Relaxed structures: Fd-3m PrPt2(100) on Fm-3m TiN(100)

4 cells of PrPt2(100) on 13 of TiN(100), with [01-1] along [015]; the film is strained by −1.8% and −1.8% in the plane and +2.4% along its normal. The learned potential PET-MAD placed the film on the substrate, for up to three pairs of terminations. DFT then relaxed up to 6 Å on each side of the interface, with the rest of the substrate held and the rest of the film rigid, and the same atoms of each slab alone.

The interface (78 N, 24 Pr, 48 Pt and 78 Ti atoms), relaxed in r2SCAN+rVV10:
228
Lattice="-8.9787 -5.9858 0 5.9858 -8.9787 0 0 0 38.4" pbc="T T F"
N -2.991 -11.972 7.273
N 0.001 -11.972 7.273
N -5.984 -8.979 7.273
N -2.992 -8.979 7.273
N 0.001 -8.979 7.273
N 2.994 -8.979 7.273
N -5.984 -5.986 7.273
N -2.991 -5.986 7.273
N 0.001 -5.986 7.273
N 2.994 -5.986 7.273
N -2.991 -2.993 7.273
N 0.001 -2.993 7.273
N 0.001 0 7.273
Ti -1.496 -13.471 7.455
Ti -4.489 -10.478 7.455
Ti -1.496 -10.478 7.455
Ti 1.497 -10.478 7.455
Ti -7.482 -7.485 7.455
Ti -4.489 -7.485 7.455
Ti -1.496 -7.485 7.455
Ti 1.496 -7.485 7.455
Ti 4.489 -7.485 7.455
Ti -4.489 -4.492 7.455
Ti -1.496 -4.492 7.455
Ti 1.496 -4.492 7.455
Ti -1.496 -1.499 7.455
N -1.497 -13.47 9.436
N -4.49 -10.477 9.436
N -1.497 -10.477 9.436
N 1.496 -10.477 9.436
N -7.482 -7.484 9.436
N -4.49 -7.484 9.436
N -1.497 -7.484 9.436
N 1.496 -7.484 9.436
N 4.489 -7.484 9.436
N -4.49 -4.491 9.436
N -1.497 -4.491 9.436
N 1.496 -4.491 9.436
N -1.497 -1.498 9.436
Ti -2.995 -11.974 9.456
Ti -0.002 -11.974 9.456
Ti -5.988 -8.981 9.456
Ti -2.995 -8.981 9.456
Ti -0.002 -8.981 9.456
Ti 2.991 -8.981 9.456
Ti -5.988 -5.988 9.456
Ti -2.995 -5.988 9.456
Ti -0.002 -5.988 9.456
Ti 2.991 -5.988 9.456
Ti -2.995 -2.995 9.456
Ti -0.002 -2.995 9.456
Ti -0.002 -0.002 9.456
Ti -1.499 -13.468 11.536
Ti -4.492 -10.475 11.536
Ti -1.499 -10.475 11.536
Ti 1.494 -10.475 11.536
Ti -7.485 -7.482 11.536
Ti -4.492 -7.482 11.536
Ti -1.499 -7.482 11.536
Ti 1.494 -7.482 11.536
Ti 4.487 -7.482 11.536
Ti -4.492 -4.49 11.536
Ti -1.499 -4.49 11.536
Ti 1.494 -4.49 11.536
Ti -1.499 -1.497 11.536
N -2.993 -11.973 11.566
N 0 -11.973 11.566
N -5.986 -8.98 11.566
N -2.993 -8.98 11.566
N 0 -8.98 11.566
N 2.992 -8.98 11.566
N -5.986 -5.987 11.566
N -2.993 -5.987 11.566
N 0 -5.987 11.566
N 2.992 -5.987 11.566
N -2.993 -2.994 11.566
N 0 -2.994 11.566
N -0.001 -0.001 11.566
N 1.494 -10.478 13.637
N -7.483 -7.481 13.644
N -4.491 -7.486 13.644
N -1.496 -7.487 13.649
N 1.496 -7.481 13.636
N -4.492 -4.494 13.633
N -1.499 -4.49 13.621
N 1.497 -4.487 13.636
N -1.5 -1.493 13.649
Ti -2.99 -14.954 13.666
N -1.501 -13.469 13.652
Ti -2.996 -11.972 13.697
Ti -0.005 -11.978 13.67
N -4.487 -10.475 13.66
N -1.496 -10.478 13.658
Ti -5.98 -8.98 13.675
Ti -2.996 -8.991 13.671
Ti -0.002 -8.982 13.677
Ti 2.993 -8.977 13.675
N 4.487 -7.481 13.656
Ti -5.994 -5.985 13.673
Ti -2.99 -5.996 13.664
Ti 0.006 -5.987 13.661
Ti 2.994 -5.982 13.673
Ti -3.004 -2.994 13.659
Ti -0.005 -2.986 13.664
Ti 1.488 -10.502 15.742
Ti -1.49 -7.503 15.743
Ti 1.505 -7.46 15.74
Ti -4.492 -4.501 15.739
Ti -1.498 -4.489 15.715
Ti 1.494 -4.481 15.743
Ti -1.506 -1.482 15.742
Ti -1.492 -13.473 15.772
N -2.994 -11.973 15.827
N -0.002 -11.982 15.807
Ti -4.494 -10.472 15.779
Ti -1.495 -10.481 15.801
N -5.988 -8.976 15.8
N -2.986 -8.987 15.818
N 0.003 -8.984 15.783
N 2.989 -8.977 15.784
N 5.976 -8.973 15.812
Ti -7.494 -7.463 15.756
Ti -4.481 -7.502 15.756
Ti 4.488 -7.48 15.798
N -5.986 -5.991 15.805
N -2.987 -6 15.757
N -0.001 -5.984 15.788
N 2.993 -5.977 15.809
N -2.995 -2.999 15.788
N -0.008 -2.981 15.756
Ti -2.958 -5.992 17.728
Ti -0.042 -2.996 17.728
Ti -2.987 -11.978 17.822
Ti 0.05 -8.951 17.775
Ti 2.947 -9.007 17.777
Ti -5.992 -8.945 17.826
N 1.506 -7.51 17.839
Ti -5.982 -6.003 17.846
Ti -0.003 -5.937 17.849
N -4.423 -4.548 17.813
N -1.498 -4.491 17.846
N 1.427 -4.431 17.831
N -1.521 -1.502 17.847
N -1.518 -13.474 17.856
Ti 0.064 -12.026 17.888
N -4.477 -10.474 17.895
N 1.489 -10.451 17.851
Ti -2.977 -8.982 17.938
Ti 5.976 -8.977 17.935
N -7.475 -7.51 17.923
N -4.496 -7.459 17.911
N -1.47 -7.479 17.858
Ti 2.93 -5.947 17.885
Ti -2.991 -3.046 17.857
N -1.457 -10.498 18.022
N 4.453 -7.467 18.015
Pt -1.053 -7.315 19.992
Pt -1.827 -1.646 19.981
Pt -5.375 -10.447 20.117
Pt -6.407 -4.499 20.219
Pt 1.365 -6.039 20.284
Pt -4.229 -2.918 20.293
Pt -3.3 -8.79 20.481
Pt -8.543 -6.131 20.451
Pr -0.914 -10.435 20.699
Pr 4.004 -7.519 20.698
Pr 0.957 -3.088 20.844
Pr -3.801 -5.866 20.927
Pt 2.449 -9.986 22.071
Pt 0.659 -7.963 22.065
Pt -0.743 -5.651 22.092
Pt -2.121 -3.315 22.086
Pt -2.182 -13.091 22.22
Pt -3.693 -10.86 22.205
Pt -5.271 -8.66 22.239
Pt -6.622 -6.338 22.256
Pr 2.329 -5.311 23.002
Pr -5.213 -3.658 23.026
Pr -2.163 -8.195 23.122
Pr -0.703 -0.792 23.098
Pt -4.056 -12.727 24.124
Pt -1.82 -11.212 24.121
Pt 0.47 -9.768 24.059
Pt -7.069 -8.214 24.146
Pt 2.637 -8.181 24.058
Pt -4.777 -6.761 24.124
Pt -2.591 -5.194 24.051
Pt -0.289 -3.78 24.054
Pr -4.453 -9.738 25.085
Pr 0.075 -6.716 25.067
Pr -7.413 -5.236 25.088
Pr -2.948 -2.26 25.064
Pt 0.058 -11.603 26.046
Pt 4.547 -8.61 26.046
Pt -2.935 -7.114 26.046
Pt 1.554 -4.121 26.046
Pt -1.437 -9.357 26.053
Pt 3.053 -6.364 26.053
Pt -4.429 -4.867 26.053
Pt 0.06 -1.875 26.053
Pr -2.939 -11.974 27.037
Pr 1.55 -8.981 27.037
Pr -5.932 -7.485 27.037
Pr -1.443 -4.492 27.037
Pt -5.573 -10.488 28.085
Pt -3.314 -8.981 28.063
Pt -1.084 -7.495 28.085
Pt -8.566 -5.999 28.085
Pt 1.176 -5.988 28.063
Pt -6.307 -4.491 28.063
Pt -4.077 -3.006 28.085
Pt -1.817 -1.498 28.063
Pr -0.697 -10.482 29.032
Pr 3.793 -7.489 29.032
Pr -3.689 -5.992 29.032
Pr 0.8 -2.999 29.032
Pt -2.209 -13.065 30.024
Pt -3.656 -10.883 30.014
Pt 2.28 -10.072 30.024
Pt -5.202 -8.575 30.024
Pt 0.834 -7.89 30.014
Pt -6.649 -6.393 30.014
Pt -0.713 -5.582 30.024
Pt -2.159 -3.4 30.014
Pr -2.191 -8.239 31.011
Pr 2.299 -5.247 31.011
Pr -5.184 -3.75 31.011
Pr -0.694 -0.757 31.011

The strained slab of Fd-3m PrPt2(100) alone (24 Pr and 48 Pt atoms), relaxed in r2SCAN+rVV10:
72
Lattice="-8.9787 -5.9858 0 5.9858 -8.9787 0 0 0 24" pbc="T T F"
Pt -5.578 -10.5 6.696
Pt -3.285 -8.971 6.696
Pt -1.089 -7.507 6.696
Pt -8.571 -6.011 6.696
Pt 1.204 -5.979 6.696
Pt -6.278 -4.482 6.696
Pt -4.082 -3.017 6.696
Pt -1.789 -1.489 6.696
Pr -0.69 -10.484 7.138
Pr 3.799 -7.491 7.138
Pr -3.683 -5.995 7.138
Pr 0.806 -3.002 7.138
Pt -2.186 -13.104 8.561
Pt -3.684 -10.858 8.56
Pt 2.304 -10.111 8.562
Pt -5.179 -8.614 8.562
Pt 0.806 -7.865 8.56
Pt -6.677 -6.369 8.56
Pt -0.689 -5.622 8.561
Pt -2.188 -3.376 8.56
Pr -2.187 -8.24 9.43
Pr 2.303 -5.247 9.43
Pr -5.18 -3.751 9.43
Pr -0.69 -0.758 9.43
Pt -4.052 -12.725 10.483
Pt -1.82 -11.236 10.484
Pt 0.438 -9.732 10.483
Pt -7.045 -8.236 10.483
Pt 2.669 -8.243 10.484
Pt -4.813 -6.746 10.484
Pt -2.555 -5.243 10.483
Pt -0.324 -3.753 10.484
Pr -4.433 -9.736 11.477
Pr 0.057 -6.744 11.478
Pr -7.426 -5.247 11.477
Pr -2.936 -2.254 11.477
Pt 0.06 -11.61 12.43
Pt -1.434 -9.364 12.437
Pt 4.55 -8.617 12.43
Pt -2.933 -7.121 12.43
Pt 3.055 -6.371 12.437
Pt -4.427 -4.874 12.437
Pt 1.557 -4.128 12.43
Pt 0.062 -1.881 12.437
Pr -2.937 -11.981 13.421
Pr 1.552 -8.988 13.421
Pr -5.93 -7.492 13.421
Pr -1.441 -4.499 13.421
Pt -3.312 -8.987 14.447
Pt 1.178 -5.994 14.447
Pt -6.305 -4.498 14.447
Pt -1.815 -1.505 14.447
Pt -5.571 -10.495 14.468
Pt -1.081 -7.502 14.468
Pt -8.564 -6.006 14.468
Pt -4.074 -3.013 14.468
Pr -0.694 -10.488 15.415
Pr 3.795 -7.495 15.415
Pr -3.687 -5.999 15.415
Pr 0.802 -3.006 15.415
Pt -2.207 -13.071 16.407
Pt -3.654 -10.889 16.398
Pt 2.282 -10.078 16.407
Pt -5.2 -8.582 16.407
Pt 0.836 -7.897 16.398
Pt -6.647 -6.4 16.398
Pt -0.71 -5.589 16.407
Pt -2.157 -3.407 16.398
Pr -2.189 -8.246 17.395
Pr 2.301 -5.253 17.395
Pr -5.182 -3.757 17.395
Pr -0.692 -0.764 17.395

The interface (78 N, 24 Pr, 48 Pt and 78 Ti atoms), relaxed in r2SCAN+rVV10:
228
Lattice="-8.9787 -5.9858 0 5.9858 -8.9787 0 0 0 38.4" pbc="T T F"
N -2.991 -11.972 7.092
N 0.001 -11.972 7.092
N -5.984 -8.979 7.092
N -2.992 -8.979 7.092
N 0.001 -8.979 7.092
N 2.994 -8.979 7.092
N -5.984 -5.986 7.092
N -2.991 -5.986 7.092
N 0.001 -5.986 7.092
N 2.994 -5.986 7.092
N -2.991 -2.993 7.092
N 0.001 -2.993 7.092
N 0.001 0 7.092
Ti -1.496 -13.471 7.274
Ti -4.489 -10.478 7.274
Ti -1.496 -10.478 7.274
Ti 1.497 -10.478 7.274
Ti -7.482 -7.485 7.274
Ti -4.489 -7.485 7.274
Ti -1.496 -7.485 7.274
Ti 1.496 -7.485 7.274
Ti 4.489 -7.485 7.274
Ti -4.489 -4.492 7.274
Ti -1.496 -4.492 7.274
Ti 1.496 -4.492 7.274
Ti -1.496 -1.499 7.274
N -1.497 -13.47 9.255
Ti -2.995 -11.974 9.275
Ti -0.002 -11.974 9.275
N -4.49 -10.477 9.255
N -1.497 -10.477 9.255
N 1.496 -10.477 9.255
Ti -5.988 -8.981 9.275
Ti -2.995 -8.981 9.275
Ti -0.002 -8.981 9.275
Ti 2.991 -8.981 9.275
N -7.482 -7.484 9.255
N -4.49 -7.484 9.255
N -1.497 -7.484 9.255
N 1.496 -7.484 9.255
N 4.489 -7.484 9.255
Ti -5.988 -5.988 9.275
Ti -2.995 -5.988 9.275
Ti -0.002 -5.988 9.275
Ti 2.991 -5.988 9.275
N -4.49 -4.491 9.255
N -1.497 -4.491 9.255
N 1.496 -4.491 9.255
Ti -2.995 -2.995 9.275
Ti -0.002 -2.995 9.275
N -1.497 -1.498 9.255
Ti -0.002 -0.002 9.275
Ti -1.499 -13.468 11.355
N -2.993 -11.973 11.385
N 0 -11.973 11.385
Ti -4.492 -10.475 11.355
Ti -1.499 -10.475 11.355
Ti 1.494 -10.475 11.355
N -5.986 -8.98 11.385
N -2.993 -8.98 11.385
N 0 -8.98 11.385
N 2.992 -8.98 11.385
Ti -7.485 -7.482 11.355
Ti -4.492 -7.482 11.355
Ti -1.499 -7.482 11.355
Ti 1.494 -7.482 11.355
Ti 4.487 -7.482 11.355
N -5.986 -5.987 11.385
N -2.993 -5.987 11.385
N 0 -5.987 11.385
N 2.992 -5.987 11.385
Ti -4.492 -4.49 11.355
Ti -1.499 -4.49 11.355
Ti 1.494 -4.49 11.355
N -2.993 -2.994 11.385
N 0 -2.994 11.385
Ti -1.499 -1.497 11.355
N -0.001 -0.001 11.385
N -1.5 -13.47 13.442
N -7.484 -7.484 13.449
Ti -2.997 -11.971 13.488
Ti 0.001 -11.97 13.491
N -4.492 -10.475 13.45
N -1.499 -10.473 13.463
N 1.492 -10.477 13.48
Ti -5.989 -8.986 13.489
Ti -2.998 -8.977 13.488
Ti -0.003 -8.981 13.489
Ti 2.983 -8.984 13.498
N -4.49 -7.479 13.456
N -1.496 -7.482 13.479
N 1.493 -7.488 13.477
N 4.485 -7.488 13.471
Ti -5.983 -5.984 13.486
Ti -2.989 -5.983 13.493
Ti 0.005 -5.99 13.498
Ti 2.986 -5.986 13.499
N -4.491 -4.489 13.451
N -1.496 -4.49 13.47
N 1.493 -4.492 13.456
Ti -2.998 -2.994 13.506
Ti -0.001 -3 13.498
N -1.5 -1.501 13.46
Ti -0.007 -0.004 13.488
Ti -1.518 -13.47 15.531
Ti -7.487 -7.494 15.545
N -3.007 -11.978 15.57
N -0.012 -11.972 15.608
Ti -4.487 -10.473 15.553
Ti -1.506 -10.473 15.603
Ti 1.48 -10.464 15.588
N -5.986 -8.979 15.592
N -2.997 -8.976 15.6
N -0.006 -8.984 15.644
N 2.986 -8.99 15.635
Ti -4.491 -7.479 15.587
Ti -1.49 -7.485 15.578
Ti 1.492 -7.493 15.644
Ti 4.472 -7.509 15.567
N -5.99 -5.984 15.552
N -2.99 -5.976 15.61
N 0.003 -5.985 15.632
N 2.992 -5.999 15.617
Ti -4.491 -4.489 15.554
Ti -1.488 -4.476 15.614
Ti 1.502 -4.494 15.556
N -2.997 -2.991 15.611
N 0.007 -3 15.597
Ti -1.492 -1.506 15.582
N -0.008 -0.009 15.607
Ti -6.036 -5.949 17.497
Ti -3.004 -12.012 17.55
Ti -0.031 -12.042 17.631
Ti -5.966 -9.005 17.617
Ti -3.062 -8.966 17.608
N -1.502 -7.473 17.605
Ti -8.939 -6.028 17.639
Ti -2.99 -5.925 17.619
Ti 3.028 -5.923 17.622
Ti -3.032 -3.013 17.605
Ti 0.055 -2.966 17.611
N -1.497 -13.488 17.67
N -4.487 -10.465 17.722
N 1.49 -10.482 17.688
Ti -0.07 -9.024 17.717
Ti 3.05 -9.04 17.656
N 4.488 -7.49 17.678
N -7.467 -7.448 17.704
Ti 0.018 -5.944 17.653
N -4.513 -4.508 17.727
N 1.523 -4.514 17.674
N -1.569 -10.505 17.756
N -4.517 -7.452 17.767
N 1.514 -7.489 17.818
N -1.481 -4.454 17.849
N -1.482 -1.521 17.754
Pt -1.548 -7.508 19.622
Pt 1.066 -10.644 19.712
Pt 4.807 -7.521 19.743
Pt 1.718 -2.975 19.974
Pr -4.901 -6.966 20.244
Pr -2.211 -10.772 20.305
Pr 1.689 -7.628 20.34
Pr -1.208 -3.595 20.472
Pt -2.246 -13.699 21.642
Pt 0.099 -12.294 21.642
Pt -5.118 -9.468 21.706
Pt 4.567 -9.319 21.698
Pt 1.59 -4.878 21.744
Pt 2.451 -11.013 21.832
Pt -2.801 -8.01 21.832
Pt -0.697 -6.341 21.791
Pr -7.784 -7.691 22.476
Pr 4.222 -6.338 22.571
Pr -0.185 -9.403 22.655
Pr -3.319 -4.938 22.737
Pt -6.236 -5.298 23.524
Pt 1.276 -6.79 23.635
Pt -1.696 -12.016 23.704
Pt -3.26 -9.827 23.687
Pt 2.748 -9.054 23.695
Pt -4.736 -7.547 23.687
Pt -0.239 -4.529 23.716
Pt -1.642 -2.268 23.654
Pr 5.734 -8.613 24.626
Pr 2.703 -4.104 24.608
Pr 1.25 -11.641 24.664
Pr -1.73 -7.154 24.659
Pt -3.622 -11.617 25.611
Pt -1.379 -10.12 25.614
Pt 0.867 -8.624 25.611
Pt -6.615 -7.128 25.611
Pt 3.111 -7.127 25.614
Pt -4.372 -5.631 25.614
Pt -2.126 -4.135 25.611
Pt 0.118 -2.638 25.614
Pr -1.013 -13.101 26.632
Pr 3.477 -10.108 26.632
Pr -4.005 -8.612 26.632
Pr 0.484 -5.619 26.632
Pt 0.509 -10.523 27.606
Pt -0.982 -8.286 27.631
Pt 4.998 -7.53 27.606
Pt -2.484 -6.033 27.606
Pt 3.507 -5.293 27.631
Pt -3.975 -3.796 27.631
Pt 2.005 -3.04 27.606
Pt 0.514 -0.803 27.631
Pr -2.53 -10.833 28.648
Pr 1.959 -7.84 28.648
Pr -5.523 -6.344 28.648
Pr -1.034 -3.351 28.648
Pt -2.082 -13.907 29.592
Pt 0.142 -12.426 29.59
Pt 2.407 -10.914 29.592
Pt -5.075 -9.417 29.592
Pt 4.631 -9.433 29.59
Pt -2.851 -7.937 29.59
Pt -0.586 -6.424 29.592
Pt 1.639 -4.944 29.59
Pr -0.404 -9.165 30.919
Pr 4.086 -6.172 30.919
Pr -3.396 -4.676 30.919
Pr 1.093 -1.683 30.919
Pt -1.931 -11.719 31.197
Pt 2.558 -8.726 31.197
Pt -4.924 -7.23 31.197
Pt -0.435 -4.237 31.197

The strained slab of Fd-3m PrPt2(100) alone (24 Pr and 48 Pt atoms), relaxed in r2SCAN+rVV10:
72
Lattice="-8.9787 -5.9858 0 5.9858 -8.9787 0 0 0 25.6" pbc="T T F"
Pr -4.029 -8.035 6.84
Pt -6.796 -9.218 7.358
Pt -1.251 -8.32 7.511
Pt 0.528 -10.25 7.728
Pt 4.698 -7.415 7.796
Pr 1.824 -7.572 8.045
Pr -2.372 -11.081 8.09
Pr -0.754 -3.302 8.493
Pt -4.906 -9.632 9.206
Pr -6.823 -7.186 9.242
Pt 2.483 -10.997 9.329
Pt -0.695 -6.326 9.343
Pt 0.153 -12.311 9.435
Pt 4.808 -9.546 9.42
Pt 1.677 -4.86 9.418
Pt -2.226 -13.727 9.483
Pt -2.95 -7.778 9.455
Pr -3.461 -4.986 10.078
Pr -0.256 -9.31 10.314
Pr 4.196 -6.382 10.432
Pt -3.242 -9.744 11.346
Pt 2.74 -9.024 11.269
Pt 1.237 -6.775 11.301
Pt -1.731 -11.931 11.37
Pt -4.756 -7.524 11.402
Pt -6.243 -5.199 11.399
Pt -0.288 -4.535 11.353
Pt -1.767 -2.328 11.358
Pr 5.817 -8.841 12.187
Pr 2.593 -3.953 12.188
Pr 1.297 -11.622 12.283
Pr -1.767 -7.061 12.318
Pt -3.633 -11.614 13.294
Pt -1.39 -10.117 13.297
Pt 0.856 -8.621 13.294
Pt -6.626 -7.125 13.294
Pt 3.1 -7.124 13.297
Pt -4.383 -5.628 13.297
Pt -2.137 -4.132 13.294
Pt 0.107 -2.635 13.297
Pr -1.023 -13.098 14.315
Pr 3.466 -10.105 14.315
Pr -4.016 -8.609 14.315
Pr 0.473 -5.616 14.315
Pt 0.498 -10.52 15.289
Pt -0.993 -8.283 15.313
Pt 4.987 -7.527 15.289
Pt -2.495 -6.03 15.289
Pt 3.497 -5.29 15.313
Pt -3.986 -3.793 15.313
Pt 1.994 -3.037 15.289
Pt 0.504 -0.8 15.313
Pr -2.541 -10.83 16.331
Pr 1.948 -7.837 16.331
Pr -5.534 -6.341 16.331
Pr -1.045 -3.348 16.331
Pt -2.093 -13.904 17.275
Pt 0.131 -12.423 17.273
Pt 2.396 -10.911 17.275
Pt -5.086 -9.414 17.275
Pt 4.621 -9.43 17.273
Pt -2.862 -7.934 17.273
Pt -0.597 -6.421 17.275
Pt 1.628 -4.941 17.273
Pr -0.414 -9.162 18.602
Pr 4.075 -6.169 18.602
Pr -3.407 -4.673 18.602
Pr 1.082 -1.68 18.602
Pt -1.942 -11.716 18.88
Pt 2.547 -8.723 18.88
Pt -4.935 -7.227 18.88
Pt -0.445 -4.234 18.88

The interface (78 N, 24 Pr, 48 Pt and 78 Ti atoms), relaxed in r2SCAN+rVV10:
228
Lattice="-8.9787 -5.9858 0 5.9858 -8.9787 0 0 0 38.4" pbc="T T F"
N -2.991 -11.972 7.36
N 0.001 -11.972 7.36
N -5.984 -8.979 7.36
N -2.992 -8.979 7.36
N 0.001 -8.979 7.36
N 2.994 -8.979 7.36
N -5.984 -5.986 7.36
N -2.991 -5.986 7.36
N 0.001 -5.986 7.36
N 2.994 -5.986 7.36
N -2.991 -2.993 7.36
N 0.001 -2.993 7.36
N 0.001 0 7.36
Ti -1.496 -13.471 7.542
Ti -4.489 -10.478 7.542
Ti -1.496 -10.478 7.542
Ti 1.497 -10.478 7.542
Ti -7.482 -7.485 7.542
Ti -4.489 -7.485 7.542
Ti -1.496 -7.485 7.542
Ti 1.496 -7.485 7.542
Ti 4.489 -7.485 7.542
Ti -4.489 -4.492 7.542
Ti -1.496 -4.492 7.542
Ti 1.496 -4.492 7.542
Ti -1.496 -1.499 7.542
N -1.497 -13.47 9.523
Ti -2.995 -11.974 9.543
Ti -0.002 -11.974 9.543
N -4.49 -10.477 9.523
N -1.497 -10.477 9.523
N 1.496 -10.477 9.523
Ti -5.988 -8.981 9.543
Ti -2.995 -8.981 9.543
Ti -0.002 -8.981 9.543
Ti 2.991 -8.981 9.543
N -7.482 -7.484 9.523
N -4.49 -7.484 9.523
N -1.497 -7.484 9.523
N 1.496 -7.484 9.523
N 4.489 -7.484 9.523
Ti -5.988 -5.988 9.543
Ti -2.995 -5.988 9.543
Ti -0.002 -5.988 9.543
Ti 2.991 -5.988 9.543
N -4.49 -4.491 9.523
N -1.497 -4.491 9.523
N 1.496 -4.491 9.523
Ti -2.995 -2.995 9.543
Ti -0.002 -2.995 9.543
N -1.497 -1.498 9.523
Ti -0.002 -0.002 9.543
Ti -1.499 -13.468 11.623
Ti -4.492 -10.475 11.623
Ti -1.499 -10.475 11.623
Ti 1.494 -10.475 11.623
Ti -7.485 -7.482 11.623
Ti -4.492 -7.482 11.623
Ti -1.499 -7.482 11.623
Ti 1.494 -7.482 11.623
Ti 4.487 -7.482 11.623
Ti -4.492 -4.49 11.623
Ti -1.499 -4.49 11.623
Ti 1.494 -4.49 11.623
Ti -1.499 -1.497 11.623
N -2.993 -11.973 11.653
N 0 -11.973 11.653
N -5.986 -8.98 11.653
N -2.993 -8.98 11.653
N 0 -8.98 11.653
N 2.992 -8.98 11.653
N -5.986 -5.987 11.653
N -2.993 -5.987 11.653
N 0 -5.987 11.653
N 2.992 -5.987 11.653
N -2.993 -2.994 11.653
N 0 -2.994 11.653
N -0.001 -0.001 11.653
N -1.493 -13.468 13.744
N -4.494 -10.476 13.741
N -1.493 -10.478 13.736
N 1.498 -10.478 13.732
Ti -0.007 -8.992 13.703
N -7.484 -7.481 13.734
N -4.492 -7.486 13.746
N -1.497 -7.49 13.723
N 1.496 -7.483 13.706
N 4.489 -7.476 13.724
Ti 3 -5.975 13.706
N -4.488 -4.494 13.736
N -1.498 -4.493 13.737
N 1.493 -4.49 13.734
N -1.496 -1.496 13.736
Ti -2.998 -11.97 13.788
Ti 0.002 -11.972 13.785
Ti -5.989 -8.982 13.788
Ti -2.989 -8.984 13.786
Ti 2.994 -8.975 13.766
Ti -8.975 -5.984 13.777
Ti -5.986 -5.989 13.783
Ti -2.999 -5.99 13.777
Ti -0.001 -5.991 13.766
Ti -2.988 -3.001 13.781
Ti -0.005 -2.988 13.782
N 0.012 -8.984 15.786
N 2.995 -8.966 15.807
Ti -7.49 -7.482 15.843
Ti -1.469 -7.54 15.835
Ti 1.496 -7.485 15.806
Ti 4.463 -7.426 15.839
N -0.003 -6.002 15.807
N 2.982 -5.984 15.799
Ti -4.477 -4.496 15.85
Ti -1.506 -13.452 15.91
N -2.994 -11.958 15.895
N 0.01 -11.969 15.864
Ti -4.52 -10.495 15.878
Ti -1.463 -10.461 15.866
Ti 1.477 -10.437 15.856
N -5.991 -8.988 15.872
N -2.989 -8.999 15.883
N 5.974 -8.96 15.905
Ti -4.474 -7.503 15.912
N -5.984 -5.989 15.908
N -2.98 -6.01 15.912
Ti -1.492 -4.499 15.872
Ti 1.52 -4.532 15.862
N -2.989 -2.99 15.893
N -0.005 -3.001 15.891
Ti -1.506 -1.493 15.871
Ti 2.946 -8.852 17.739
Ti 0.033 -6.123 17.738
Ti 0.106 -11.89 17.842
Ti -3.142 -11.963 17.916
Ti -6.096 -9.047 17.858
Ti -2.814 -9.009 17.891
N -7.498 -7.478 17.946
N 1.494 -7.486 17.911
Ti -8.961 -6.007 17.936
Ti -5.983 -6 17.931
Ti -2.962 -3.094 17.931
Ti -0.031 -2.898 17.92
N -1.495 -13.444 18.025
N -1.424 -10.474 18.027
N -4.486 -7.515 18.024
N -1.428 -7.54 17.959
N 4.429 -7.437 17.958
Ti -3.006 -5.966 17.959
N -4.473 -4.5 17.963
N -1.456 -4.531 18.045
N -1.53 -1.459 18.035
N -4.54 -10.475 18.059
N 1.522 -10.413 18.064
N 1.474 -4.556 18.068
Ti 3.005 -5.996 18.617
Ti 0.009 -8.979 18.66
Pr 3.27 -9.967 20.336
Pr -0.074 -4.988 20.329
Pr -1.307 -12.789 20.399
Pr -4.505 -8.294 20.382
Pt -3.968 -11.387 21.136
Pt -1.78 -9.679 21.1
Pt 0.543 -8.319 21.075
Pt 2.637 -6.651 21.057
Pt -7.065 -6.739 21.195
Pt -4.646 -5.342 21.189
Pt -2.626 -3.718 21.241
Pt -0.18 -2.28 21.245
Pr 5.34 -8.172 22.227
Pr -2.129 -6.877 22.179
Pr 0.871 -11.151 22.253
Pr 2.326 -3.871 22.282
Pt 2.418 -8.58 23.13
Pt 0.792 -6.425 23.134
Pt -2.075 -11.582 23.17
Pt -3.671 -9.441 23.164
Pt -5.175 -7.181 23.179
Pt -6.56 -4.871 23.181
Pt -0.68 -4.166 23.209
Pt -2.102 -1.865 23.211
Pr -3.628 -4.54 24.132
Pr -0.639 -8.994 24.174
Pr 3.862 -6.03 24.189
Pr 0.866 -1.511 24.155
Pt -2.5 -13.494 25.134
Pt 1.977 -10.492 25.141
Pt -3.254 -7.52 25.127
Pt 1.234 -4.525 25.145
Pt -0.256 -11.998 25.162
Pt -5.497 -9.017 25.163
Pt 4.229 -9.002 25.164
Pt -1.017 -6.017 25.161
Pr -2.878 -10.504 26.126
Pr 1.611 -7.511 26.126
Pr -5.871 -6.014 26.126
Pr -1.382 -3.021 26.126
Pt 0.12 -10.141 27.113
Pt -1.384 -7.89 27.101
Pt 4.609 -7.148 27.113
Pt -2.873 -5.651 27.113
Pt 3.105 -4.897 27.101
Pt -4.377 -3.4 27.101
Pt 1.616 -2.658 27.113
Pt 0.112 -0.407 27.101
Pr -1.389 -12.751 28.239
Pr 3.1 -9.758 28.239
Pr -4.382 -8.261 28.239
Pr 0.108 -5.269 28.239
Pt -4.011 -11.257 29.047
Pt -1.746 -9.748 29.049
Pt 0.478 -8.265 29.047
Pt -7.004 -6.768 29.047
Pt 2.744 -6.755 29.049
Pt -4.739 -5.259 29.049
Pt -2.514 -3.775 29.047
Pt -0.249 -2.266 29.049
Pr 0.851 -11.251 30.702
Pr 5.341 -8.258 30.702
Pr -2.142 -6.762 30.702
Pr 2.348 -3.769 30.702
Pt -2.113 -11.655 30.948
Pt -3.658 -9.341 30.942
Pt 2.376 -8.662 30.948
Pt -5.106 -7.166 30.948
Pt 0.831 -6.348 30.942
Pt -6.651 -4.851 30.942
Pt -0.616 -4.173 30.948
Pt -2.161 -1.858 30.942
